Relaxed point defects in Na2PbC4O8 (C2/c)

Each is one defect in a periodic cell, named by the atoms that it adds and removes. Nearby atoms may have rearranged, and its site needn't be the most stable one. Unless it was free, the lattice is the bulk crystal's, which may come from another functional.

One interstitial Pb atom (C24Na12O48Pb7, charge -3, atomic moments summing to 1.9 μB), loosely relaxed in r2SCAN:
91
Lattice="-5.2204 8.3346 0.1451 -5.2204 -8.3346 0.1451 -4.6294 0 12.9345" pbc="T T T"
O -5.832 -1.342 0.849
Na -3.638 2.821 0.761
Na -8.746 0.177 0.918
C -4.704 -5.297 0.998
O -8.67 2.533 1.055
O -5.713 -7.406 1.232
O -5.805 3.803 1.241
C -5.781 -6.132 1.419
O -4.718 -3.991 1.44
O -3.307 -0.53 1.38
O -8.488 -3.32 1.475
C -5.627 5.068 1.532
C -5.699 -0.352 1.608
C -4.325 5.664 1.722
O -6.708 5.791 1.836
O -6.842 -5.582 1.947
C -4.238 0.097 1.933
O -6.646 0.324 2.1
O -9.455 -1.504 2.414
O -4.085 1.092 2.696
Pb -7.961 3.992 2.739
Pb -6.64 -3.564 3.172
Pb -6.228 7.712 3.455
Pb -6.021 1.894 3.942
O -8.581 -4.444 4.333
O -3.158 -1.419 4.4
O -8.304 1.304 4.7
O -6.046 -5.379 4.789
O -6.003 5.667 4.802
C -8.414 -5.49 5.04
O -5.979 -0.083 5.043
C -8.377 0.094 5.145
C -8.379 5.735 5.068
C -7.034 -6.065 5.215
O -4.221 -3.207 5.303
C -7.118 -0.679 5.294
C -7.054 5.068 5.254
O -9.486 -0.465 5.46
O -4.162 2.246 5.486
O -7.162 -1.915 5.594
O -6.946 -7.188 5.796
O -7.005 3.895 5.786
Na -9.235 -2.751 6.001
Na -3.888 0.033 6.075
Na -9.186 2.911 6.163
Na -5.702 -2.898 7.097
Na -5.72 2.72 7.324
Na -10.932 -0.082 7.423
O -7.826 -3.883 7.561
O -7.814 1.813 7.746
O -7.812 7.272 7.716
O -10.651 -2.376 7.934
O -5.441 0.487 7.881
O -10.655 3.224 8.018
C -7.824 -5.029 8.086
C -7.819 0.59 8.106
C -7.804 6.082 8.121
C -6.497 -0.134 8.228
C -6.447 5.398 8.297
O -8.857 -5.676 8.403
O -8.884 -0.04 8.444
O -8.837 5.397 8.41
C -11.668 2.643 8.495
O -6.504 -1.327 8.681
O -6.418 4.299 8.926
O -11.664 1.567 9.148
Pb -8.715 -2.15 9.689
Pb -8.562 3.455 9.883
Pb -8.772 -7.557 10.008
O -10.98 -1.162 10.575
O -10.78 4.254 10.901
O -5.66 1.465 10.97
O -8.536 -5.519 11.179
C -10.95 -0.148 11.314
O -8.423 5.505 11.254
O -8.547 -0.304 11.427
C -10.812 5.413 11.411
C -10.89 -5.662 11.568
C -9.618 -4.907 11.591
O -6.638 -2.323 11.63
C -9.466 6.134 11.61
O -9.657 -3.611 11.671
C -9.555 0.42 11.682
O -11.947 0.439 11.826
O -6.764 3.243 11.794
O -9.478 7.304 12.075
O -9.521 1.542 12.246
Na -11.667 2.697 12.374
Na -11.657 -2.864 12.516
Na -6.384 -0.144 12.465
Na -8.442 -2.326 13.036

One interstitial C atom (C25Na12O48Pb6, charge +2), loosely relaxed in r2SCAN:
91
Lattice="-5.2204 8.3346 0.1451 -5.2204 -8.3346 0.1451 -4.6294 0 12.9345" pbc="T T T"
Na -3.669 3.067 0.465
Na -8.566 -0.019 0.898
O -5.661 -7.345 0.955
O -5.66 4.046 0.985
O -5.546 -1.366 1.119
Na -3.408 -2.188 1.162
C -3.863 -4.935 1.28
O -3.16 0.072 1.309
O -8.308 2.411 1.337
C -6.309 -6.555 1.536
O -8.394 -3.184 1.532
C -5.582 5.113 1.637
C -5.561 -0.236 1.653
C -4.22 0.554 1.806
C -9.394 -2.596 2.022
O -6.902 -5.725 2.096
O -6.613 0.349 2.051
O -6.575 5.743 2.114
O -4.137 -4.226 2.268
O -4.302 1.669 2.388
O -9.353 -1.509 2.672
Pb -6.488 2.26 3.436
Pb -6.264 7.624 3.619
Pb -6.45 -3.249 3.665
O -3.394 -1.561 4.075
O -8.659 1.242 4.32
O -8.589 -4.172 4.424
O -6.192 -5.34 4.839
C -3.402 -2.615 4.77
O -6.192 0.2 4.823
C -8.595 0.149 4.937
C -8.599 -5.317 4.969
O -6.203 5.747 5.003
C -7.195 -0.495 5.119
C -7.22 -6.006 5.171
O -4.431 -3.196 5.217
O -4.399 2.42 5.245
C -7.251 5.083 5.281
O -9.578 -0.48 5.428
O -7.153 -1.691 5.552
O -7.197 -7.158 5.673
Na -4.076 0.118 5.797
O -7.258 3.966 5.841
Na -9.32 2.829 6.039
Na -9.288 -2.705 6.148
Na -5.797 2.664 7.231
Na -5.78 -2.94 7.294
Na -10.976 -0.159 7.349
O -7.879 1.554 7.487
O -7.876 7.141 7.532
O -7.875 -4.007 7.557
O -5.446 0.363 7.794
O -10.693 -2.415 8.027
C -7.848 0.414 8.01
O -10.682 3.105 8.008
C -7.861 -5.156 8.062
C -7.864 6.002 8.082
O -8.863 -0.28 8.314
C -6.457 -0.224 8.284
C -6.485 5.333 8.346
O -8.89 -5.828 8.378
C -11.702 2.503 8.436
O -8.899 5.369 8.436
O -6.427 -1.29 8.955
O -11.703 1.376 9.011
O -6.479 4.246 8.987
Pb -8.677 -7.92 9.538
Pb -8.719 -2.178 9.792
Pb -8.719 3.36 9.777
O -5.714 1.454 10.516
O -10.888 -1.337 10.744
O -10.912 4.193 10.72
O -8.472 -0.189 11.15
O -8.374 -5.961 11.198
C -5.576 2.423 11.297
C -10.866 -0.24 11.375
O -8.495 5.214 11.384
C -10.907 5.267 11.39
C -9.489 0.461 11.525
O -6.704 -2.505 11.726
C -9.516 5.908 11.679
C -9.354 -5.533 11.79
O -11.861 0.303 11.919
O -6.446 3.081 11.931
Na -6.42 -0.267 12.043
O -9.456 1.613 12.028
O -9.489 7.043 12.219
Na -11.457 2.594 12.42
Na -11.676 -2.698 12.527
O -9.32 -3.357 12.555
C -9.138 -4.522 12.871

One interstitial C atom (C25Na12O48Pb6, charge +4), loosely relaxed in r2SCAN:
91
Lattice="-5.2204 8.3346 0.1451 -5.2204 -8.3346 0.1451 -4.6294 0 12.9345" pbc="T T T"
Na -9.038 -0.038 0.268
Na -3.424 -2.639 0.48
Na -3.483 2.938 0.68
O -6.03 -1.274 0.908
O -5.621 -7.289 1.014
O -5.571 3.902 1.312
O -3.407 -0.437 1.359
C -5.711 -0.34 1.538
C -5.563 -6.179 1.566
O -8.352 -3.188 1.643
O -8.184 1.734 1.627
C -5.551 5.133 1.573
O -6.586 5.86 1.714
C -4.135 -5.602 1.845
C -9.376 -2.515 1.919
C -4.309 0.272 1.852
O -6.467 -5.421 1.968
O -3.769 -4.565 2.262
O -9.388 -1.318 2.346
O -6.799 0.209 2.534
O -4.242 1.311 2.53
C -7.824 0.951 2.585
Pb -6.522 7.688 3.196
Pb -6.362 -3.452 3.546
O -8.561 1.007 3.671
Pb -5.707 2.859 3.894
O -3.351 -1.445 4.156
O -8.433 -4.352 4.421
O -6.126 5.643 4.592
C -8.447 -0.01 4.714
O -5.927 -5.424 4.805
C -3.321 -2.546 4.78
C -8.303 -5.404 5.128
C -7.02 -0.388 5.148
O -6.156 0.508 5.086
C -7.154 5.109 5.112
O -4.313 -3.183 5.212
O -9.476 -0.371 5.187
C -6.918 -6.07 5.276
O -4.083 2.343 5.489
O -6.945 -1.573 5.553
O -7.113 3.979 5.685
O -6.904 -7.197 5.8
Na -3.986 0.072 6.051
Na -9.232 -2.562 6.252
Na -9.209 3.081 6.372
Na -5.766 -2.847 7.317
O -7.843 -3.911 7.482
O -7.874 1.625 7.523
Na -5.782 2.699 7.644
O -7.949 7.15 7.594
Na -11.099 -0.083 7.691
O -10.762 -2.435 7.933
O -5.441 0.425 7.916
C -7.852 0.447 7.957
O -10.702 3.188 8.014
O -8.866 -0.305 8.085
C -7.914 6.003 8.103
C -7.85 -4.977 8.157
C -6.475 -0.182 8.312
O -8.923 5.291 8.382
C -6.531 5.372 8.367
C -11.709 2.654 8.544
O -8.885 -5.524 8.632
O -6.492 -1.281 8.929
O -6.498 4.353 9.111
O -11.707 1.592 9.228
Pb -8.745 -2.142 9.707
Pb -8.756 -7.628 9.827
Pb -8.732 3.379 9.849
O -5.72 1.633 10.492
O -10.967 -1.226 10.601
O -11.041 4.181 10.695
O -8.562 -0.092 11.084
C -11.06 5.313 11.247
C -10.947 -0.195 11.324
C -5.744 2.635 11.256
O -8.656 5.34 11.309
C -9.711 6.026 11.427
O -6.857 -2.427 11.552
C -9.567 0.449 11.62
O -9.748 7.245 11.727
O -8.599 -5.862 11.773
C -9.606 -5.092 11.847
O -6.783 3.149 11.754
O -11.942 0.329 11.893
Na -6.51 -0.063 11.988
Na -11.724 -2.905 12.141
O -9.61 -3.932 12.334
Na -11.552 2.612 12.266
O -9.539 1.429 12.416

One interstitial C atom (C25Na12O48Pb6, charge -2), loosely relaxed in r2SCAN:
91
Lattice="-5.2204 8.3346 0.1451 -5.2204 -8.3346 0.1451 -4.6294 0 12.9345" pbc="T T T"
Na -3.516 -2.75 0.787
Na -3.629 2.89 0.757
O -5.634 4.125 0.849
O -5.595 -1.664 0.901
Na -8.726 0.149 0.967
O -5.565 -7.321 1.229
O -8.382 -3.171 1.424
O -3.234 -0.468 1.39
C -5.551 5.253 1.398
C -5.626 -0.591 1.567
O -8.096 2.226 1.569
O -6.512 6.052 1.574
C -5.848 -6.124 1.691
C -4.268 0.106 1.834
C -4.976 -5.033 1.904
C -9.366 -2.563 1.929
O -6.654 -0.021 2.002
O -7.069 -5.901 2.084
C -8.801 3.201 2.114
O -4.302 1.202 2.443
O -9.326 -1.525 2.643
O -8.126 4.105 2.759
Pb -6.307 -3.65 3.17
Pb -6.396 7.827 3.221
Pb -6.457 2.14 3.382
O -3.376 -1.473 4.148
O -8.706 -4.42 4.286
O -8.589 1.266 4.372
C -3.351 -2.588 4.739
O -6.175 5.689 4.666
O -6.204 -5.408 4.928
O -6.202 0.101 4.931
C -8.627 -5.46 4.981
C -8.6 0.161 4.985
C -7.187 5.081 5.106
C -7.224 -6.086 5.229
O -4.356 -3.173 5.233
C -7.237 -0.52 5.287
O -9.633 -0.406 5.426
O -4.367 2.298 5.423
O -7.197 -7.217 5.788
Na -9.314 -2.739 5.846
O -7.16 4.007 5.773
O -7.271 -1.597 5.933
Na -4.086 0.039 5.851
Na -9.264 2.908 5.941
Na -5.817 -2.941 7.071
Na -5.782 2.699 7.169
Na -11.02 -0.129 7.309
O -7.908 -3.962 7.517
O -7.879 1.661 7.534
O -7.928 7.16 7.53
O -10.74 -2.408 7.927
O -5.479 0.468 7.91
O -10.719 3.16 7.989
C -7.911 6.016 8.041
C -7.892 -5.07 8.103
C -7.879 0.526 8.075
C -6.496 -0.153 8.321
C -6.525 5.35 8.267
O -8.914 -0.111 8.427
O -8.939 5.347 8.369
O -8.918 -5.68 8.53
C -11.731 2.578 8.46
O -6.486 -1.272 8.901
O -6.508 4.259 8.908
O -11.723 1.479 9.084
Pb -8.697 -2.125 9.821
Pb -8.712 3.421 9.797
Pb -8.722 -7.675 9.913
O -10.933 -1.256 10.689
O -10.907 4.268 10.697
O -5.677 1.453 10.779
O -8.486 5.39 11.194
O -8.5 -0.19 11.301
C -5.682 2.599 11.319
C -10.901 5.384 11.296
O -8.496 -5.714 11.36
C -10.916 -0.186 11.358
C -9.513 6.044 11.549
C -9.531 -5.013 11.582
O -6.695 -2.344 11.574
C -9.531 0.467 11.629
O -9.532 -3.786 11.842
O -11.924 0.394 11.844
O -6.701 3.194 11.753
O -9.492 7.17 12.102
O -9.527 1.601 12.17
Na -11.619 -2.882 12.469
Na -6.373 -0.155 12.501
Na -11.612 2.667 12.528

One interstitial C atom (C25Na12O48Pb6, charge -4), loosely relaxed in r2SCAN:
91
Lattice="-5.2204 8.3346 0.1451 -5.2204 -8.3346 0.1451 -4.6294 0 12.9345" pbc="T T T"
Na -3.702 -2.642 0.647
Na -3.398 2.814 0.716
Na -8.715 0.12 0.871
O -5.729 -1.523 0.962
O -5.423 3.735 1.033
C -6.25 6.119 0.98
O -5.582 -7.369 1.145
O -3.297 -0.451 1.385
O -8.371 2.355 1.415
C -5.526 -6.088 1.455
C -5.438 4.968 1.51
C -4.284 -5.408 1.598
O -8.32 -3.232 1.553
C -5.681 -0.42 1.56
O -6.624 -5.488 1.888
C -4.286 0.184 1.852
O -6.688 0.256 1.907
O -4.279 -4.208 2.138
C -9.35 -2.765 2.131
O -6.708 5.281 2.212
O -4.239 1.27 2.476
O -9.332 -1.735 2.874
Pb -6.334 7.738 2.871
Pb -6.552 2.366 3.119
Pb -6.337 -3.599 3.185
O -3.464 -1.51 4.144
O -8.62 -4.303 4.291
O -8.621 1.366 4.272
C -3.423 -2.612 4.743
O -6.188 0.256 4.737
O -6.206 -5.454 4.805
C -8.622 -5.382 4.946
C -8.584 0.292 4.943
O -6.236 5.798 4.996
C -7.197 -0.388 5.123
C -7.245 -6.065 5.187
O -4.431 -3.253 5.169
C -7.247 5.091 5.193
O -4.408 2.405 5.314
O -9.564 -0.24 5.52
O -7.182 -1.509 5.703
O -7.25 3.909 5.658
O -7.26 -7.155 5.805
Na -9.289 -2.576 5.832
Na -4.116 0.102 5.846
Na -9.334 2.892 6.062
Na -5.844 -2.868 7.098
Na -5.857 2.67 7.161
Na -11.077 -0.054 7.328
O -7.964 -3.893 7.41
O -7.948 1.604 7.478
O -7.945 7.176 7.452
O -5.563 0.382 7.788
O -10.813 3.214 7.894
C -7.98 -5.003 8.024
O -10.727 -2.269 8.006
C -7.92 6.025 7.95
C -7.945 0.502 8.082
O -8.927 5.287 8.146
C -6.597 -5.693 8.254
C -6.574 -0.206 8.26
C -6.521 5.424 8.272
O -9.01 -5.593 8.428
O -8.974 -0.098 8.51
O -6.571 -1.338 8.821
O -6.473 4.325 8.879
O -11.801 1.554 9.03
Pb -8.821 -2.268 9.778
Pb -8.749 3.596 10.001
Pb -8.795 -7.662 10.169
O -10.88 -1.233 10.654
O -5.658 1.505 10.941
O -8.365 5.649 10.885
O -10.763 4.271 11.038
C -10.786 -0.167 11.329
O -8.467 -5.66 11.387
O -8.396 -0.458 11.388
C -10.842 -5.632 11.596
C -10.562 5.438 11.647
C -9.417 6.175 11.552
C -9.536 -4.986 11.739
C -9.363 0.324 11.669
O -11.756 0.487 11.793
O -6.703 3.314 11.79
O -9.482 -3.693 11.94
O -9.237 7.391 12.069
O -9.267 1.434 12.236
Na -6.249 -0.152 12.349
Na -11.694 -2.803 12.385
O -6.308 -2.541 12.525
Na -11.553 2.746 12.5

One interstitial C atom (C25Na12O48Pb6, charge +1, atomic moments summing to 0.7 μB), loosely relaxed in r2SCAN:
91
Lattice="-5.2204 8.3346 0.1451 -5.2204 -8.3346 0.1451 -4.6294 0 12.9345" pbc="T T T"
Na -3.667 3.091 0.422
Na -8.602 0.094 0.879
O -5.728 -7.498 0.952
Na -3.424 -2.186 0.951
O -5.672 4.079 0.962
C -3.801 -4.916 1.259
C -6.293 -6.593 1.438
O -5.52 -1.399 1.417
O -3.184 0.081 1.409
O -8.264 2.395 1.419
O -8.404 -3.166 1.519
C -5.595 5.156 1.597
C -5.563 -0.215 1.8
O -6.823 -5.676 1.916
C -4.238 0.602 1.872
C -9.402 -2.565 1.997
O -6.589 5.812 2.035
O -6.636 0.393 2.105
O -4.024 -4.163 2.239
O -4.326 1.764 2.358
O -9.361 -1.477 2.641
Pb -6.573 2.333 3.388
Pb -6.367 -3.255 3.553
Pb -6.288 7.64 3.603
O -3.379 -1.516 4.15
O -8.666 1.255 4.334
O -8.521 -4.155 4.405
O -6.149 -5.387 4.748
C -3.387 -2.601 4.79
C -8.585 0.154 4.939
O -6.187 0.261 4.851
O -6.188 5.704 4.932
C -8.548 -5.287 4.976
C -7.18 -6.009 5.146
C -7.173 -0.469 5.113
O -4.42 -3.204 5.205
O -4.341 2.487 5.312
C -7.24 5.075 5.27
O -9.561 -0.486 5.43
O -7.115 -1.676 5.513
O -7.173 -7.145 5.69
Na -4.066 0.166 5.84
O -7.256 3.974 5.861
Na -9.32 2.83 6.042
Na -9.257 -2.706 6.11
Na -5.769 2.65 7.232
Na -5.76 -2.919 7.262
Na -10.991 -0.126 7.369
O -7.888 7.102 7.429
O -7.888 1.54 7.495
O -7.856 -3.982 7.582
O -5.457 0.347 7.789
O -10.69 -2.399 7.984
C -7.854 0.4 8.021
O -10.688 3.089 7.972
C -7.869 5.999 8.035
C -7.85 -5.115 8.129
O -8.866 -0.297 8.332
C -6.461 -0.231 8.29
C -6.484 5.343 8.295
O -8.893 5.368 8.431
O -8.881 -5.74 8.521
C -11.697 2.52 8.467
O -6.471 4.249 8.923
O -6.428 -1.29 8.979
O -11.693 1.412 9.08
Pb -8.712 -7.837 9.702
Pb -8.731 -2.239 9.798
Pb -8.635 3.348 9.784
O -5.676 1.527 10.422
O -10.837 -1.375 10.697
O -10.956 4.136 10.762
O -8.436 -0.216 11.162
C -10.79 -5.821 11.363
C -10.812 -0.325 11.406
C -10.947 5.228 11.393
O -8.534 5.178 11.361
C -9.462 0.42 11.536
O -8.46 -6.378 11.568
C -9.553 5.883 11.636
O -6.737 -2.515 11.72
O -6.55 3.16 11.696
Na -6.335 -0.251 11.831
C -9.398 -5.574 11.899
O -11.785 0.124 12.049
O -9.459 1.578 12.024
O -9.508 7.041 12.125
Na -11.518 2.509 12.424
Na -11.747 -2.698 12.497
O -9.669 -3.415 12.757
C -9.184 -4.566 12.898

One interstitial C atom (C25Na12O48Pb6, charge +3, atomic moments summing to 0.6 μB), loosely relaxed in r2SCAN:
91
Lattice="-5.2204 8.3346 0.1451 -5.2204 -8.3346 0.1451 -4.6294 0 12.9345" pbc="T T T"
Na -9.058 -0.002 0.286
Na -3.46 -2.752 0.587
Na -3.444 2.892 0.697
O -6.095 -1.303 0.956
O -5.637 -7.322 1.05
O -5.588 3.918 1.187
O -3.482 -0.462 1.364
C -5.552 5.13 1.519
C -5.516 -6.182 1.598
O -8.354 -3.22 1.597
C -5.781 -0.352 1.584
O -8.225 1.731 1.656
O -6.581 5.858 1.694
C -4.213 -5.594 1.857
O -6.512 -5.448 1.95
C -9.37 -2.54 1.882
C -4.386 0.249 1.856
O -9.375 -1.35 2.326
O -3.837 -4.531 2.355
O -4.293 1.316 2.499
O -6.829 0.206 2.555
C -7.864 0.951 2.595
Pb -6.484 7.738 3.15
Pb -6.279 -3.594 3.382
O -8.59 0.972 3.69
Pb -5.726 2.865 3.871
O -3.321 -1.429 4.193
O -8.383 -4.368 4.348
O -6.111 5.626 4.575
C -8.432 -0.015 4.725
O -5.9 -5.462 4.812
C -8.512 5.802 4.958
C -8.282 -5.405 5.067
O -6.164 0.598 5.091
C -7.132 5.101 5.114
O -9.449 -0.437 5.184
C -7.004 -0.326 5.198
C -6.908 -6.088 5.264
O -4.285 -3.137 5.282
O -4.073 2.36 5.434
O -6.896 -1.473 5.674
O -7.103 3.973 5.698
O -6.917 -7.202 5.821
Na -3.997 0.085 6.026
Na -9.218 -2.595 6.199
Na -9.195 3.077 6.336
Na -5.755 -2.834 7.274
O -7.837 -3.911 7.47
O -7.882 1.616 7.531
Na -5.782 2.688 7.561
O -7.943 7.175 7.613
Na -11.094 -0.094 7.662
O -10.764 -2.433 7.913
O -5.452 0.42 7.935
C -7.863 0.446 7.989
O -10.693 3.211 8.019
C -7.845 -4.984 8.129
O -8.879 -0.296 8.149
C -7.914 6.025 8.119
C -6.485 -0.188 8.338
C -6.533 5.371 8.343
O -8.925 5.328 8.424
C -11.701 2.658 8.527
O -8.883 -5.547 8.582
O -6.498 -1.289 8.95
O -6.501 4.331 9.058
O -11.701 1.585 9.193
Pb -8.754 -7.62 9.838
Pb -8.741 -2.162 9.759
Pb -8.729 3.376 9.882
O -5.729 1.61 10.519
O -10.97 -1.229 10.641
O -11.035 4.18 10.725
O -8.546 -0.13 11.113
C -5.74 2.639 11.249
C -10.937 -0.178 11.335
C -11.054 5.312 11.279
O -8.644 5.352 11.315
C -9.703 6.032 11.446
O -6.849 -2.434 11.598
C -9.551 0.469 11.591
O -8.578 -5.822 11.664
O -6.776 3.178 11.724
O -9.745 7.249 11.748
C -9.594 -5.073 11.786
O -11.924 0.363 11.902
Na -6.5 -0.051 12.092
O -9.596 -3.896 12.232
Na -11.709 -2.895 12.227
O -9.514 1.513 12.294
Na -11.561 2.647 12.369

One interstitial C atom (C25Na12O48Pb6, charge -1, atomic moments summing to 0.6 μB), loosely relaxed in r2SCAN:
91
Lattice="-5.2204 8.3346 0.1451 -5.2204 -8.3346 0.1451 -4.6294 0 12.9345" pbc="T T T"
Na -3.536 -2.708 0.692
Na -3.592 2.822 0.745
Na -8.754 0.165 0.922
O -5.617 4.059 0.874
O -5.649 -1.689 0.973
O -5.659 -7.258 1.114
O -3.266 -0.466 1.375
C -5.558 5.179 1.436
O -8.11 2.299 1.493
O -8.377 -3.275 1.551
C -5.66 -0.594 1.599
C -5.897 -6.129 1.675
C -5.005 -5.02 1.663
O -6.541 5.944 1.653
C -4.296 0.113 1.819
C -9.375 -2.619 1.978
O -6.685 -0.008 2.036
C -8.834 3.196 2.088
O -7.016 -5.896 2.281
O -4.322 1.231 2.394
O -9.335 -1.557 2.647
O -8.311 4.032 2.898
Pb -6.43 -3.635 3.205
Pb -6.428 7.73 3.291
Pb -6.428 2.11 3.405
O -3.349 -1.449 4.193
O -8.587 -4.325 4.315
O -8.614 1.251 4.325
O -6.168 5.671 4.66
C -3.343 -2.565 4.794
O -6.148 -5.384 4.938
O -6.206 0.147 4.936
C -8.615 0.152 4.949
C -8.56 -5.404 4.97
C -7.184 5.078 5.126
C -7.175 -6.057 5.236
C -7.238 -0.519 5.229
O -4.348 -3.125 5.299
O -4.341 2.362 5.333
O -9.639 -0.422 5.404
O -7.173 -7.188 5.786
O -7.252 -1.647 5.779
O -7.154 4 5.775
Na -9.326 -2.717 5.935
Na -4.079 0.083 5.889
Na -9.244 2.917 5.986
Na -5.81 -2.903 7.121
Na -5.763 2.7 7.175
Na -11.008 -0.115 7.337
O -7.891 -3.966 7.499
O -7.867 1.667 7.518
O -7.904 7.177 7.544
O -10.725 -2.405 7.915
O -5.465 0.462 7.881
O -10.693 3.18 8.012
C -7.873 -5.078 8.079
C -7.868 0.531 8.056
C -7.89 6.037 8.066
C -6.485 -0.15 8.297
C -6.507 5.36 8.277
O -8.902 -0.11 8.4
O -8.919 5.383 8.414
O -8.899 -5.715 8.463
C -11.707 2.593 8.474
O -6.482 -1.271 8.873
O -6.489 4.273 8.921
O -11.698 1.5 9.107
Pb -8.703 -2.127 9.807
Pb -8.706 3.426 9.821
Pb -8.708 -7.672 9.883
O -10.946 -1.264 10.688
O -5.673 1.458 10.73
O -10.901 4.284 10.694
O -8.491 -5.696 11.295
O -8.512 -0.209 11.295
C -5.67 2.586 11.302
C -10.899 5.387 11.313
O -8.486 5.372 11.267
C -10.926 -0.194 11.357
C -9.528 -5.005 11.525
O -6.698 -2.35 11.595
C -9.539 0.46 11.615
C -9.513 6.038 11.598
O -9.536 -3.78 11.801
O -6.673 3.148 11.813
O -11.93 0.382 11.855
O -9.525 1.599 12.142
O -9.498 7.159 12.162
Na -6.406 -0.151 12.425
Na -11.597 2.677 12.44
Na -11.619 -2.901 12.462

One interstitial C atom (C25Na12O48Pb6, charge -3, atomic moments summing to 0.6 μB), loosely relaxed in r2SCAN:
91
Lattice="-5.2204 8.3346 0.1451 -5.2204 -8.3346 0.1451 -4.6294 0 12.9345" pbc="T T T"
Na -3.713 -2.666 0.677
Na -3.411 2.811 0.74
Na -8.748 0.081 0.93
O -5.73 -1.539 0.958
O -5.433 3.737 1.03
C -6.245 6.128 0.964
O -5.589 -7.306 1.164
O -3.292 -0.462 1.373
O -8.316 -3.241 1.545
O -8.389 2.364 1.478
C -5.441 4.972 1.492
C -5.543 -6.08 1.578
C -5.677 -0.432 1.553
C -4.261 -5.397 1.721
C -4.279 0.168 1.847
O -6.68 0.254 1.894
O -6.623 -5.461 1.956
C -9.349 -2.767 2.113
O -6.71 5.297 2.209
O -4.262 -4.212 2.251
O -4.229 1.249 2.483
O -9.324 -1.735 2.855
Pb -6.36 7.658 2.956
Pb -6.475 2.331 3.175
Pb -6.365 -3.524 3.267
O -3.448 -1.517 4.112
O -8.627 -4.285 4.293
O -8.598 1.373 4.285
C -3.416 -2.61 4.729
O -6.18 0.229 4.738
O -6.209 -5.406 4.829
C -8.622 -5.367 4.943
C -8.575 0.29 4.938
O -6.228 5.8 4.972
C -7.196 -0.406 5.122
C -7.243 -6.036 5.2
O -4.429 -3.237 5.16
C -7.241 5.095 5.185
O -4.412 2.408 5.291
O -9.565 -0.244 5.498
O -7.189 -1.531 5.694
O -7.239 3.926 5.673
O -7.247 -7.129 5.811
Na -4.102 0.112 5.836
Na -9.296 -2.578 5.856
Na -9.324 2.899 6.053
Na -5.845 -2.878 7.076
Na -5.846 2.687 7.174
Na -11.061 -0.045 7.318
O -7.966 -3.902 7.431
O -7.934 1.61 7.476
O -7.923 7.197 7.456
O -5.543 0.387 7.793
O -10.805 3.223 7.924
C -7.905 6.039 7.94
C -7.975 -5.014 8.042
O -10.714 -2.269 8.005
C -7.926 0.504 8.066
O -8.92 5.308 8.119
C -6.557 -0.204 8.248
C -6.588 -5.695 8.274
C -6.511 5.427 8.274
O -8.996 -5.615 8.452
O -8.957 -0.11 8.482
O -6.558 -1.339 8.807
O -6.477 4.336 8.892
O -11.785 1.549 9.047
Pb -8.783 -2.194 9.705
Pb -8.824 3.619 9.932
Pb -8.743 -7.766 10.096
O -10.876 -1.23 10.647
O -5.677 1.488 10.822
O -8.396 5.658 10.854
O -10.809 4.286 11.032
C -10.798 -0.164 11.322
O -8.489 -5.7 11.372
O -8.399 -0.412 11.365
C -10.882 -5.684 11.496
C -9.441 6.185 11.533
C -9.529 -5.008 11.644
C -10.586 5.45 11.642
C -9.377 0.348 11.66
O -11.776 0.488 11.775
O -6.692 3.259 11.768
O -9.507 -3.77 11.952
O -9.26 7.411 12.037
O -9.294 1.453 12.24
Na -11.725 -2.808 12.366
Na -6.262 -0.135 12.375
O -6.323 -2.547 12.523
Na -11.539 2.727 12.527

One interstitial O atom (C24Na12O49Pb6, charge +2), loosely relaxed in r2SCAN:
91
Lattice="-5.2204 8.3346 0.1451 -5.2204 -8.3346 0.1451 -4.6294 0 12.9345" pbc="T T T"
Na -3.435 -2.581 0.56
Na -3.486 2.899 0.611
Na -8.616 0.092 0.737
O -5.547 -1.533 0.967
O -5.6 3.984 0.989
O -5.438 -7.232 1.191
O -3.097 -0.38 1.335
O -8.381 -3.229 1.489
C -5.509 -0.406 1.505
C -5.556 5.129 1.493
O -8.381 2.761 1.585
C -5.565 -6.081 1.688
C -4.108 0.205 1.819
O -6.522 0.305 1.811
O -6.56 5.841 1.803
O -6.619 -5.464 1.942
C -9.386 -2.58 1.892
C -4.218 -5.359 1.988
O -9.342 -1.467 2.492
O -4.062 1.248 2.528
O -4.463 -4.443 2.93
O -3.42 -3.407 3.104
Pb -6.317 7.834 3.105
Pb -6.226 2.093 3.355
Pb -6.849 -3.417 3.512
O -8.46 1.35 4.232
C -3.749 -2.644 4.296
O -3.112 -1.577 4.291
O -8.81 -4.345 4.373
O -6.068 0.089 4.647
O -6.348 -5.38 4.818
C -8.492 0.234 4.839
O -5.784 5.55 4.822
C -7.12 -0.487 5.047
C -8.737 -5.41 5.067
O -4.536 -3.15 5.098
C -7.335 -6.049 5.255
O -9.52 -0.316 5.299
O -4.51 2.36 5.441
C -6.444 4.767 5.375
O -7.131 -1.615 5.608
O -7.265 -7.159 5.822
O -7.107 3.961 5.904
Na -4.051 0.005 5.966
Na -9.459 2.715 5.999
Na -9.074 -2.342 6.454
Na -5.748 -2.895 7.23
Na -11.081 -0.078 7.421
O -7.899 1.536 7.459
O -7.834 -3.914 7.553
Na -5.738 2.558 7.583
O -7.916 7.2 7.634
O -5.476 0.314 7.832
O -10.774 -2.447 7.891
O -10.669 3.149 7.932
C -7.883 0.389 7.971
C -7.823 -5.033 8.129
C -7.91 6.046 8.123
O -8.902 -0.332 8.207
C -6.501 -0.255 8.287
C -6.537 5.364 8.334
O -8.933 5.359 8.413
O -8.846 -5.645 8.547
C -11.672 2.602 8.463
O -6.511 -1.341 8.932
O -6.501 4.295 9.003
O -11.657 1.52 9.114
Pb -8.701 3.415 9.846
Pb -8.639 -7.675 9.878
Pb -8.686 -2.174 9.856
O -5.672 1.566 10.54
O -10.908 -1.27 10.695
O -10.909 4.289 10.708
O -8.474 -0.164 11.186
C -5.665 2.617 11.243
C -10.882 -0.181 11.329
C -10.899 5.391 11.322
O -8.491 5.371 11.298
O -8.478 -5.788 11.453
O -6.696 -2.348 11.626
C -9.496 0.477 11.576
C -9.516 6.048 11.599
C -9.5 -5.096 11.729
O -6.681 3.181 11.728
O -11.885 0.41 11.815
Na -6.369 -0.076 12.143
O -9.502 7.185 12.14
O -9.468 1.581 12.174
O -9.489 -3.97 12.292
Na -11.578 -2.861 12.412
Na -11.535 2.697 12.388
